Relaxed structures from a DFT study of an O vacancy near the interface of HfO2/SiO2 on Si(110)

They can include metastable forms and reference structures, such as a clean host or a free molecule. Learned potentials proposed many of the starting structures, and made any amorphous part.

A reaction's end (H6Hf34O129Si122), relaxed in r2SCAN:
291
Lattice="10.8885 0 0 0 11.549 0 -0.6497 0.8591 35.8661" pbc="T T T"
Si 2.41 5.852 0.169
Si 2.555 9.868 0.245
Si 6.771 3.964 0.345
Si 8.032 6.001 0.276
Si 1.192 7.911 0.314
Si 6.723 7.976 0.267
Si 7.917 10.039 0.344
Si 6.51 0.38 0.527
Si 2.598 2.139 0.472
Si 8.115 2.053 0.521
Si 1.116 3.943 0.548
Si 1.241 0.23 0.558
Si 3.936 5.964 2.088
Si 5.316 7.909 2.19
Si 3.898 9.804 2.225
Si 5.368 4.071 2.275
Si 9.35 5.98 2.277
Si 10.739 7.916 2.285
Si 9.341 9.853 2.276
Si 5.194 0.209 2.408
Si 9.447 2.101 2.425
Si 3.943 2.183 2.382
Si 10.777 0.172 2.452
Si 10.709 4.057 2.462
Si 2.604 5.987 4.13
Si 6.675 4.074 4.23
Si 8.024 5.997 4.219
Si 1.202 7.894 4.217
Si 6.629 7.892 4.17
Si 2.583 9.797 4.207
Si 8.007 9.808 4.221
Si 1.259 0.187 4.31
Si 6.653 0.188 4.254
Si 8 2.121 4.27
Si 2.557 2.16 4.28
Si 1.219 4.09 4.331
Si 5.302 4.066 6.141
Si 3.926 5.979 6.117
Si 5.296 7.891 6.11
Si 3.953 9.815 6.139
Si 5.297 0.202 6.167
Si 10.738 0.194 6.173
Si 3.949 2.14 6.172
Si 9.382 2.132 6.196
Si 9.373 5.991 6.158
Si 10.757 7.896 6.164
Si 9.37 9.812 6.159
Si 10.737 4.071 6.255
Si 1.25 0.195 8.041
Si 6.622 7.888 8.047
Si 6.645 0.211 8.094
Si 2.588 2.139 8.094
Si 8.019 2.136 8.129
Si 6.652 4.056 8.07
Si 2.595 5.963 8.102
Si 8.008 5.986 8.072
Si 1.248 7.905 8.077
Si 2.607 9.823 8.084
Si 7.989 9.81 8.086
Si 1.22 4.053 8.191
Si 9.44 5.997 9.941
Si -0.166 11.732 9.879
Si 9.43 2.122 10.04
Si 5.33 4.034 10.018
Si -0.109 7.916 9.99
Si 5.259 7.879 9.973
Si 9.377 9.819 9.993
Si 5.27 11.769 10.007
Si 3.893 2.156 10.054
Si 3.921 5.927 10.083
Si 3.928 9.829 10.06
Si -0.139 4.075 10.154
Si 6.915 4.019 11.788
Si 6.741 7.87 11.776
Si 1.13 11.743 11.774
Si 2.359 2.189 11.894
Si 8.148 5.997 11.857
Si 1.27 7.864 11.904
Si 8.021 9.842 11.932
Si 6.669 11.785 11.883
Si 8.146 2.048 12.011
Si 2.53 9.85 11.995
Si 2.577 5.93 12.083
Si 1.018 4.085 12.268
Si 5.451 4.048 13.51
Si 5.151 0.419 13.641
Si 3.861 2.341 13.607
Si 5.424 8.012 13.664
Si -0.125 11.723 13.725
Si 4.199 5.984 13.838
Si -0.085 7.863 13.785
Si 9.451 9.733 13.826
Si 4.1 9.901 13.775
Si 9.306 6.026 13.908
Si 9.223 1.915 14.178
Si 10.399 4.002 14.459
O 1.269 11.752 14.668
H 1.184 5.744 14.847
H 5.846 0.711 14.896
H 8.263 6.34 14.922
O 6.41 8.341 14.932
O 3.357 2.817 15.144
O 5.782 3.841 15.162
O 0.841 8.095 15.153
H 1.801 5.695 15.259
O 8.772 9.392 15.303
O 8.2 1.455 15.407
O 3.78 5.483 15.393
O 3.873 9.64 15.401
Si 4.295 3.978 15.873
Si 7.286 9.237 15.937
O 6.811 10.778 16.136
Si 1.296 11.59 16.265
Si 7.584 0.574 16.64
Si 0.869 8.748 16.615
O 0.386 10.295 16.606
O 0.622 1.317 16.907
Si 3.451 9.91 16.917
O 2.757 11.38 16.913
Si 10.523 4.404 16.961
O 2.364 8.739 17.244
O 9.189 5.318 17.256
O 7.181 8.478 17.341
O 6.503 1.402 17.54
O 4.251 3.815 17.452
O -0.134 8.021 17.616
O 8.783 11.656 17.628
O 0.84 5.181 17.769
O 10.258 3.119 17.945
O 4.538 9.901 18.12
Si 0.445 1.989 18.348
Si 8.537 5.733 18.653
O 6.945 5.892 18.655
O 1.896 2.4 18.972
Si 6.495 1.794 19.121
O 8.915 7.307 19.101
Hf 6.813 7.955 19.172
Si 10.422 7.957 19.18
O 7.242 3.188 19.333
Hf 3.648 3.711 19.322
Si 1.119 5.425 19.38
O 2.706 5.462 19.548
Hf 9.141 11.117 19.469
O -0.089 1.004 19.562
O 4.732 7.886 19.68
Si 4.211 9.47 19.672
O 4.996 2.01 19.789
O 0.508 6.872 19.859
O 10.367 9.393 19.938
O 7.712 9.629 19.864
O 7.282 0.621 19.97
O 8.93 4.993 20.044
O 2.721 9.818 20.132
O 0.482 4.289 20.353
O 4.955 4.847 20.52
Hf 6.943 4.577 20.714
O 5.238 10.094 20.755
Hf 1.598 1.492 21.036
O 6.707 6.761 21.021
O 2.985 2.965 21.123
Hf 4.542 6.7 21.484
O 9.053 11.293 21.505
Hf 6.924 10.775 21.591
Hf 10.08 4.665 21.849
O 3.155 12.043 21.775
Hf 4.575 2.103 21.967
O 3.099 7.989 22.028
O 0.711 11.205 21.96
O 6.362 3.083 22.052
O 9.56 7.444 22.062
Hf 2.478 10.021 22.14
Hf 10.002 9.438 22.206
O 8.065 5.034 22.506
O 9.439 2.884 22.64
O 7.813 9.222 22.587
O 5.651 12.008 22.608
O 1.007 2.166 22.801
O 3.399 5.593 22.784
Hf 7.761 7.136 22.804
O 0.536 5.538 22.903
O 0.943 8.784 22.93
O 5.628 7.422 23.129
Hf 10.134 0.887 23.204
Hf 1.77 6.973 23.428
O 3.74 2.903 23.716
Hf 7.578 2.929 23.719
O 8.223 0.988 23.849
O 3.775 10.039 23.761
O 9.796 10.501 23.872
O 5.971 4.706 24.432
Hf 4.004 4.838 24.522
Hf 4.858 8.513 24.634
O 6.283 10.133 24.613
Hf 4.974 11.691 24.564
Hf 1.9 2.303 24.724
O 8.34 6.737 24.745
O 6.045 1.893 24.772
O 3.321 7.129 24.824
O 0.18 1.156 24.989
O 3.129 0.78 25.243
O 2.066 4.286 25.257
O 0.671 6.796 25.329
Hf 8.278 10.538 25.382
O 7.954 3.532 25.622
Hf 7.145 5.459 26.001
O 5.861 7.096 26.001
O 9.722 9.226 25.986
Hf 9.798 7.345 26.111
O 8.867 12.033 26.458
O 3.886 5.42 26.64
O 4.506 9.247 26.603
O 5.276 11.815 26.625
Hf 6.447 2.353 26.719
Hf 1.743 5.686 26.791
O 1.593 2.051 26.868
O 7.371 9.824 27.047
Hf -0.112 12.07 27.028
O 4.399 2.571 27.167
O 8.575 6.149 27.324
Hf 3.253 0.8 27.393
O 6.226 4.284 27.388
O 1.734 10.842 27.363
Hf 4.46 7.341 27.462
O 0.136 4.671 27.553
O 2.446 7.557 27.595
Hf 5.741 10.211 27.916
O -0.116 7.413 27.97
Hf 1.118 9.048 28.256
Hf 4.391 4.179 28.407
O 6.809 1.671 28.509
O -0.438 1.755 28.467
O 2.452 4.559 28.46
O -0.514 10.453 28.455
Hf 1.03 3.046 28.683
O 5.37 8.503 28.935
Hf 9.768 5.674 28.967
O 4.896 6.058 29.026
O 4.293 11.44 29.001
O 2.63 1.837 29.245
O 8.012 11.296 29.618
O 8.253 4.622 29.719
Si 9.479 10.634 29.804
Si 7.301 1.168 29.951
O 0.192 4.339 30.12
O 1.725 8.972 30.071
O 4.674 3.296 30.305
O 9.163 9.163 30.295
Hf 4.097 1.141 30.577
O 8.343 2.187 30.621
O 9.75 6.745 30.635
Hf 5.356 7.212 30.634
O 6.024 0.917 30.903
O -0.512 11.469 30.853
Si 8.171 3.74 31.063
O 7.223 7.512 31.059
Si 8.782 7.896 31.197
O 3.986 8.397 31.359
Si 2.391 8.479 31.483
O 0.418 2.298 31.611
Si 0.052 3.886 31.69
Si 5.186 4.041 31.706
O 4.82 5.589 31.708
O 6.785 3.896 31.87
O 1.799 7.025 31.886
Si -0.24 0.885 32.104
O 9.391 4.079 32.102
O 3.277 11.767 32.101
O 1.107 4.643 32.652
O 9.019 8.349 32.734
O 1.994 9.492 32.668
O 4.425 3.094 32.81
O 9.274 1.115 32.922
Si 2.268 11.017 33.123
O 0.841 11.762 33.083
Si 1.293 6.184 33.161
O -0.175 6.618 33.651
Si 9.595 7.687 34.07
Si 4.363 3.058 34.441
Si 8.976 1.159 34.502
O 2.278 6.4 34.456
O 2.745 10.953 34.685
O 8.154 2.498 34.922
O 2.82 3.071 34.926
O 5.128 4.409 34.941
O 8.429 6.9 34.87
H 5.166 8.808 34.944
O 8.203 11.335 34.909
O 5.045 1.691 35.002
O -0.614 8.836 34.987
O -0.487 1.274 35.216
H -0.491 4.626 35.285

A reaction's end (H6Hf34O129Si122), relaxed in r2SCAN:
291
Lattice="10.8885 0 0 0 11.549 0 -0.6497 0.8591 35.8661" pbc="T T T"
Si 2.402 5.82 0.139
Si 8.016 5.946 0.231
Si 6.701 7.917 0.214
Si 2.544 9.825 0.237
Si 6.752 3.909 0.306
Si 1.181 7.872 0.309
Si 7.894 9.978 0.287
Si 2.575 2.084 0.416
Si 1.218 0.178 0.533
Si 6.485 0.316 0.471
Si 8.085 1.992 0.476
Si 1.105 3.897 0.456
Si 3.925 5.909 2.045
Si 5.304 7.851 2.145
Si 5.348 4.011 2.233
Si 9.329 5.921 2.229
Si 3.883 9.741 2.201
Si 9.323 9.791 2.221
Si 3.926 2.121 2.323
Si 10.718 7.857 2.261
Si 5.174 0.146 2.352
Si 10.756 0.11 2.421
Si 9.428 2.038 2.368
Si 10.688 3.995 2.359
Si 2.588 5.922 4.069
Si 6.616 7.829 4.122
Si 6.637 0.118 4.189
Si 2.54 2.092 4.217
Si 7.98 2.052 4.21
Si 1.203 4.022 4.212
Si 6.655 4.005 4.188
Si 8.003 5.929 4.17
Si 1.184 7.823 4.183
Si 2.56 9.726 4.169
Si 7.993 9.742 4.166
Si 1.243 0.119 4.269
Si 3.914 5.909 6.047
Si 3.934 2.06 6.108
Si 9.365 2.053 6.126
Si 5.283 3.99 6.099
Si 10.718 3.994 6.111
Si 9.354 5.914 6.101
Si 5.279 7.821 6.06
Si 10.737 7.817 6.123
Si 3.928 9.736 6.093
Si 9.361 9.736 6.102
Si 5.275 11.669 6.093
Si 10.724 11.667 6.127
Si 2.579 2.046 8.028
Si 7.99 2.043 8.049
Si 1.218 3.968 7.998
Si 6.637 3.974 8.029
Si 2.581 5.889 8.016
Si 7.982 5.911 8.012
Si 1.219 7.819 8.041
Si 6.608 7.814 7.996
Si 2.583 9.729 8.039
Si 7.982 9.726 8.024
Si 1.229 11.656 8.001
Si 6.632 11.661 8.006
Si 10.697 11.641 9.839
Si 10.705 3.987 9.863
Si 9.399 5.919 9.883
Si 5.275 7.79 9.943
Si 9.347 9.731 9.95
Si 5.262 11.642 9.91
Si 3.919 2.038 9.975
Si 9.392 2.031 9.951
Si 5.315 3.948 9.981
Si 3.923 5.853 9.983
Si -0.14 7.834 9.962
Si 3.911 9.72 10.006
Si 1.125 11.64 11.725
Si 2.398 2.064 11.793
Si 6.852 3.938 11.8
Si 1.059 3.958 11.813
Si 8.146 5.884 11.842
Si 6.724 7.762 11.799
Si 6.637 11.661 11.79
Si 8.062 1.941 11.905
Si 2.543 5.859 11.924
Si 1.238 7.787 11.886
Si 8.026 9.728 11.919
Si 2.527 9.757 11.954
Si 5.367 4.036 13.529
Si 5.145 0.382 13.561
Si 3.814 2.289 13.596
Si 10.573 3.709 13.738
Si 5.385 7.949 13.694
Si 4.099 9.87 13.742
Si -0.143 11.591 13.67
Si 9.445 5.782 13.818
Si 4.051 5.938 13.771
Si -0.059 7.688 13.83
Si 9.478 9.575 13.83
Si 9.188 1.758 13.991
H 0.807 3.549 14.689
O 1.188 11.813 14.672
H 5.919 0.631 14.78
H 8.471 5.86 14.945
O 6.344 8.305 14.987
O 3.291 2.71 15.145
O 5.616 3.915 15.207
O 3.459 5.407 15.254
O 0.81 7.81 15.26
O 8.743 9.288 15.288
O 8.259 1.458 15.356
O 3.867 9.699 15.378
Si 4.088 3.988 15.845
H 0.423 4.739 15.999
Si 7.265 9.219 15.953
O 6.864 10.791 16.128
Si 1.222 11.555 16.257
O 0.393 10.178 16.466
Si 7.631 0.603 16.616
Si 0.906 8.649 16.633
Si 3.443 9.938 16.898
O 2.687 11.375 16.906
O 0.52 1.212 17.013
O 2.416 8.712 17.215
O 4.012 3.949 17.441
Si -0.02 4.721 17.368
O 7.186 8.506 17.387
O 6.562 1.468 17.513
O 9.476 5.54 17.489
O 8.806 11.696 17.643
O -0.021 8.045 17.787
O 10.508 3.29 18.026
O 4.522 9.974 18.106
O 1.169 5.398 18.23
Si 0.507 2.007 18.398
O 7.08 5.959 18.709
Si 8.667 5.859 18.818
O 1.958 2.377 19.031
Si 6.524 1.88 19.096
Hf 6.855 8.015 19.238
O 7.319 3.243 19.348
O 8.996 7.426 19.292
Si 10.502 8.088 19.339
Hf 3.654 3.795 19.377
Hf 9.129 11.224 19.516
O -0.108 1.109 19.642
O 5.007 2.141 19.733
O 4.777 7.975 19.695
Si 4.227 9.551 19.668
Si 1.305 5.681 19.827
O 7.726 9.713 19.894
O 7.265 0.698 19.976
O 2.894 5.71 20.041
O 10.394 9.548 20.025
O 2.732 9.861 20.147
O 9.021 5.052 20.175
O 0.607 7.115 20.164
O 5.046 4.825 20.515
O 0.613 4.465 20.623
O 5.242 10.208 20.739
Hf 7.01 4.606 20.765
Hf 1.607 1.543 21.094
O 6.692 6.781 21.059
O 3.005 3.033 21.156
Hf 4.468 6.688 21.436
Hf 6.917 10.846 21.619
O 9.034 11.38 21.561
O 3.178 0.553 21.791
Hf 4.595 2.169 21.996
Hf 10.089 4.761 22.03
O 0.723 11.282 22.015
O 6.401 3.109 22.081
O 3.092 8.037 22.059
O 9.542 7.511 22.166
Hf 2.487 10.069 22.16
Hf 9.988 9.506 22.272
O 8.053 5.093 22.593
O 7.783 9.285 22.608
O 5.655 12.073 22.649
O 9.455 2.962 22.756
O 1.021 2.235 22.854
O 3.405 5.646 22.854
Hf 7.713 7.196 22.861
O 0.948 8.867 22.985
O 0.525 5.637 23.09
O 5.602 7.469 23.151
Hf 10.133 0.955 23.258
Hf 1.792 7.073 23.512
O 3.766 2.939 23.743
Hf 7.574 2.985 23.79
O 3.787 10.093 23.775
O 8.227 1.048 23.912
O 9.786 10.566 23.924
O 5.983 4.728 24.482
Hf 4.017 4.878 24.569
Hf 4.97 11.746 24.603
Hf 4.875 8.564 24.653
O 6.286 10.192 24.66
O 6.052 1.937 24.831
Hf 1.907 2.348 24.768
O 8.33 6.787 24.795
O 3.328 7.207 24.89
O 0.187 1.208 25.036
O 3.128 0.824 25.281
O 2.081 4.326 25.3
O 0.688 6.888 25.415
Hf 8.269 10.604 25.438
O 7.965 3.578 25.689
O 5.866 7.142 26.031
O 9.706 9.278 26.022
Hf 7.147 5.505 26.054
Hf 9.79 7.4 26.16
O 8.869 12.098 26.509
O 4.507 9.298 26.636
O 3.892 5.466 26.671
O 5.261 11.858 26.664
Hf 6.456 2.392 26.775
Hf 1.745 5.727 26.833
O 1.599 2.099 26.911
O 7.372 9.893 27.105
Hf -0.108 12.118 27.071
O 4.403 2.617 27.201
Hf 3.257 0.846 27.439
O 6.237 4.322 27.443
O 8.571 6.195 27.37
O 1.741 10.891 27.396
Hf 4.456 7.395 27.484
O 0.137 4.715 27.586
O 2.444 7.592 27.637
O -0.133 7.467 28.023
Hf 5.728 10.26 27.956
Hf 1.123 9.089 28.277
Hf 4.392 4.229 28.435
O 6.81 1.659 28.546
O -0.429 1.796 28.515
O 2.452 4.61 28.503
O -0.512 10.49 28.468
Hf 1.04 3.087 28.722
Hf 9.769 5.713 29.003
O 4.896 6.107 29.049
O 5.355 8.55 28.968
O 4.295 11.49 29.047
O 2.639 1.887 29.292
O 8.042 11.326 29.694
O 8.249 4.667 29.762
Si 9.507 10.661 29.834
Si 7.311 1.192 29.997
O 0.183 4.369 30.148
O 1.746 9.02 30.083
O 4.717 3.335 30.303
O 9.204 9.185 30.317
Hf 4.11 1.188 30.626
O 8.345 2.231 30.645
O 9.757 6.766 30.68
Hf 5.356 7.249 30.658
O -0.439 11.476 30.86
O 6.035 0.947 30.951
O 7.227 7.553 31.048
Si 8.175 3.778 31.101
Si 8.786 7.926 31.212
O 3.995 8.437 31.399
Si 2.398 8.509 31.491
O 0.427 2.322 31.63
Si 0.054 3.907 31.713
Si 5.199 4.069 31.716
O 4.825 5.614 31.731
O 6.793 3.929 31.92
O 1.813 7.043 31.862
Si -0.209 0.897 32.114
O 9.398 4.101 32.14
O 3.296 11.768 32.126
O 1.126 4.66 32.656
O 1.967 9.506 32.678
O 4.413 3.071 32.765
O 8.991 8.372 32.755
O 9.281 1.089 32.896
Si 1.308 6.208 33.14
Si 2.28 11.023 33.14
O 0.869 11.802 33.116
O -0.159 6.649 33.624
Si 9.584 7.678 34.065
Si 4.343 3.004 34.398
O 2.297 6.416 34.43
Si 8.944 1.108 34.466
O 2.762 10.925 34.697
O 8.432 6.845 34.841
O 8.161 11.28 34.841
O 5.031 1.636 34.943
O 8.117 2.448 34.873
O 2.797 3.001 34.87
O 5.098 4.357 34.908
H 5.138 8.746 34.896
O 10.242 8.82 35.005
O -0.541 1.208 35.22
H -0.472 4.585 35.168

A reaction's end (H4Hf34O129Si122), relaxed in r2SCAN:
289
Lattice="10.8885 0 0 0 11.549 0 -0.6497 0.8591 35.8661" pbc="T T T"
Si 2.407 5.858 0.173
Si 2.551 9.874 0.249
Si 8.029 6.008 0.282
Si 1.187 7.917 0.318
Si 6.721 7.985 0.273
Si 6.768 3.971 0.351
Si 7.914 10.047 0.352
Si 6.507 0.388 0.535
Si 2.595 2.146 0.478
Si 8.113 2.06 0.527
Si 1.239 0.238 0.562
Si 1.113 3.95 0.556
Si 3.933 5.972 2.091
Si 5.314 7.918 2.197
Si 3.895 9.813 2.23
Si 5.366 4.08 2.282
Si 9.346 5.99 2.284
Si 10.735 7.926 2.29
Si 9.337 9.863 2.284
Si 5.192 0.218 2.417
Si 9.444 2.11 2.433
Si 3.941 2.192 2.388
Si 10.775 0.182 2.458
Si 10.705 4.066 2.47
Si 2.6 5.998 4.131
Si 6.672 4.085 4.239
Si 8.022 6.008 4.228
Si 1.199 7.905 4.221
Si 6.626 7.904 4.179
Si 2.58 9.808 4.213
Si 8.004 9.82 4.23
Si 1.256 0.198 4.316
Si 6.649 0.199 4.265
Si 7.998 2.132 4.28
Si 2.554 2.171 4.285
Si 1.216 4.101 4.338
Si 3.923 5.992 6.116
Si 5.291 7.904 6.118
Si 3.947 9.828 6.148
Si 5.292 0.215 6.179
Si 10.736 0.207 6.179
Si 9.38 2.144 6.207
Si 3.943 2.152 6.178
Si 5.298 4.078 6.15
Si 9.372 6.003 6.166
Si 10.755 7.91 6.169
Si 9.368 9.826 6.167
Si 10.736 4.082 6.265
Si 1.24 0.209 8.053
Si 6.641 0.225 8.107
Si 2.587 2.148 8.102
Si 8.016 2.15 8.14
Si 6.65 4.069 8.079
Si 2.593 5.979 8.098
Si 8.003 6 8.075
Si 1.244 7.92 8.085
Si 6.62 7.904 8.053
Si 2.603 9.84 8.095
Si 7.984 9.827 8.092
Si 1.222 4.066 8.203
Si 9.428 6.011 9.947
Si 10.706 11.748 9.89
Si 5.325 4.046 10.027
Si -0.127 7.936 9.989
Si 5.268 7.9 9.983
Si 9.362 9.834 10.003
Si 5.288 11.779 10.036
Si 9.418 2.144 10.061
Si 3.899 2.163 10.058
Si 3.929 5.947 10.065
Si 3.931 9.846 10.069
Si -0.146 4.093 10.161
Si 6.877 4.035 11.824
Si 6.737 7.882 11.802
Si 1.126 11.759 11.775
Si 2.356 2.203 11.883
Si 8.126 5.999 11.857
Si 1.254 7.889 11.895
Si 6.696 11.788 11.921
Si 8.14 2.081 12.043
Si 2.559 5.963 12.03
Si 8.058 9.836 11.979
Si 2.527 9.868 12
Si 1.033 4.111 12.261
Si 5.382 4.102 13.53
Si 3.837 2.346 13.609
Si 5.154 0.444 13.658
Si 5.401 8.01 13.682
Si -0.106 11.758 13.738
Si 4.091 6.017 13.828
Si -0.052 7.794 13.808
Si 4.108 9.921 13.774
Si 9.296 6.014 13.893
Si 9.525 9.718 13.879
Si 9.246 1.948 14.199
Si 10.469 4.046 14.447
O 1.293 11.883 14.67
H 5.815 0.751 14.929
H 8.27 6.321 14.928
O 6.394 8.329 14.95
O 3.291 2.795 15.138
O 5.661 3.943 15.196
O 0.903 7.77 15.186
O 3.537 5.478 15.323
O 8.779 9.363 15.317
O 8.226 1.479 15.43
O 3.866 9.655 15.398
Si 4.143 4.025 15.853
Si 7.287 9.232 15.935
O 6.824 10.783 16.099
Si 1.301 11.519 16.234
O 0.484 10.128 16.33
Si 7.593 0.569 16.637
Si 0.953 8.599 16.566
Si 3.465 9.884 16.925
O 2.736 11.336 16.943
O 0.511 1.095 17.011
Si -0.259 4.456 16.957
O 2.427 8.662 17.238
O 9.274 5.335 17.262
O 4.109 3.881 17.435
O 7.181 8.494 17.351
O 6.506 1.388 17.541
O -0.086 8.031 17.634
O 8.77 11.619 17.638
O 0.924 5.222 17.802
O 10.359 3.129 17.871
O 4.554 9.901 18.125
Si 0.442 1.944 18.359
Si 8.582 5.73 18.648
O 6.988 5.877 18.634
O 1.903 2.338 18.966
Si 6.495 1.782 19.121
O 8.943 7.309 19.099
Hf 6.831 7.934 19.172
Si 10.445 7.972 19.189
O 7.272 3.16 19.334
Hf 3.638 3.708 19.33
Si 1.157 5.458 19.422
Hf 9.119 11.119 19.491
O -0.146 1.048 19.619
O 2.74 5.492 19.644
O 4.752 7.881 19.676
Si 4.22 9.462 19.674
O 4.992 2.025 19.772
O 0.53 6.899 19.891
O 10.366 9.408 19.942
O 7.702 9.611 19.892
O 7.258 0.6 19.98
O 8.954 4.982 20.04
O 2.722 9.798 20.12
O 0.505 4.296 20.35
O 4.978 4.818 20.503
Hf 6.964 4.558 20.706
O 5.219 10.088 20.78
Hf 1.591 1.479 21.041
O 6.711 6.734 21.012
O 2.974 2.957 21.124
Hf 4.53 6.671 21.46
O 9.036 11.281 21.527
Hf 6.911 10.754 21.615
Hf 10.09 4.637 21.849
O 3.155 12.034 21.77
Hf 4.571 2.1 21.966
O 6.365 3.071 22.049
O 3.097 7.971 22.018
O 0.711 11.196 21.961
O 9.554 7.441 22.06
Hf 2.481 10.006 22.129
Hf 9.998 9.429 22.215
O 8.078 5.018 22.499
O 9.432 2.862 22.639
O 7.81 9.207 22.613
O 5.644 12.009 22.613
O 1.003 2.162 22.806
O 3.399 5.575 22.778
Hf 7.758 7.118 22.801
O 0.53 5.528 22.904
O 0.945 8.774 22.925
O 5.622 7.407 23.112
Hf 10.132 0.876 23.208
Hf 1.771 6.962 23.422
O 3.741 2.892 23.714
Hf 7.574 2.912 23.72
O 3.771 10.027 23.755
O 8.221 0.97 23.863
O 9.805 10.491 23.882
O 5.972 4.694 24.428
Hf 4.005 4.831 24.521
Hf 4.86 8.499 24.62
O 6.277 10.129 24.605
Hf 4.963 11.684 24.564
Hf 1.896 2.297 24.726
O 8.341 6.718 24.74
O 6.042 1.882 24.775
O 3.322 7.115 24.816
O 0.175 1.153 24.994
O 3.12 0.771 25.244
O 2.067 4.279 25.256
O 0.673 6.79 25.326
Hf 8.273 10.534 25.378
O 7.952 3.52 25.623
Hf 7.145 5.447 25.999
O 5.861 7.086 25.992
O 9.708 9.211 25.985
Hf 9.796 7.332 26.108
O 8.865 12.023 26.463
O 3.885 5.413 26.638
O 4.504 9.237 26.593
O 5.267 11.808 26.625
Hf 6.443 2.346 26.72
Hf 1.742 5.68 26.79
O 1.589 2.047 26.871
O 7.363 9.823 27.042
Hf -0.116 12.065 27.032
O 4.394 2.566 27.165
O 8.573 6.14 27.322
Hf 3.248 0.795 27.395
O 6.224 4.277 27.387
O 1.73 10.836 27.364
Hf 4.46 7.334 27.455
O 0.135 4.666 27.553
O 2.446 7.55 27.592
Hf 5.732 10.203 27.91
O -0.118 7.407 27.967
Hf 1.116 9.041 28.256
Hf 4.389 4.173 28.409
O 6.799 1.668 28.513
O -0.44 1.75 28.471
O 2.451 4.555 28.46
O -0.515 10.446 28.458
Hf 1.028 3.042 28.685
O 5.365 8.496 28.93
Hf 9.766 5.671 28.967
O 4.896 6.051 29.023
O 4.288 11.433 29.001
O 2.627 1.833 29.247
O 8.012 11.295 29.613
O 8.25 4.619 29.718
Si 9.475 10.63 29.806
Si 7.296 1.163 29.952
O 0.19 4.337 30.122
O 1.722 8.967 30.072
O 4.67 3.289 30.308
O 9.151 9.162 30.298
Hf 4.095 1.135 30.577
O 8.337 2.184 30.622
O 9.746 6.744 30.634
Hf 5.352 7.207 30.631
O 6.021 0.909 30.906
O -0.519 11.466 30.857
Si 8.167 3.737 31.063
O 7.218 7.504 31.061
Si 8.776 7.892 31.198
O 3.983 8.393 31.358
Si 2.389 8.476 31.484
O 0.415 2.296 31.614
Si 0.049 3.885 31.692
Si 5.182 4.038 31.708
O 4.813 5.585 31.704
O 6.781 3.895 31.87
O 1.795 7.024 31.89
Si -0.246 0.883 32.107
O 9.386 4.077 32.101
O 3.272 11.766 32.104
O 1.101 4.642 32.656
O 9.013 8.347 32.736
O 1.993 9.49 32.669
O 4.423 3.097 32.817
O 9.271 1.117 32.927
Si 2.264 11.016 33.125
O 0.835 11.758 33.085
Si 1.288 6.184 33.165
O -0.181 6.618 33.654
Si 9.591 7.688 34.072
Si 4.36 3.064 34.448
Si 8.975 1.165 34.507
O 2.272 6.402 34.46
O 2.74 10.954 34.688
O 8.153 2.505 34.928
O 2.817 3.08 34.932
O 5.125 4.416 34.947
O 8.425 6.906 34.876
O 8.202 11.342 34.918
O 5.041 1.698 35.012
O -0.616 8.839 34.988
H 5.164 8.817 34.951
O -0.486 1.282 35.219
H -0.495 4.633 35.294
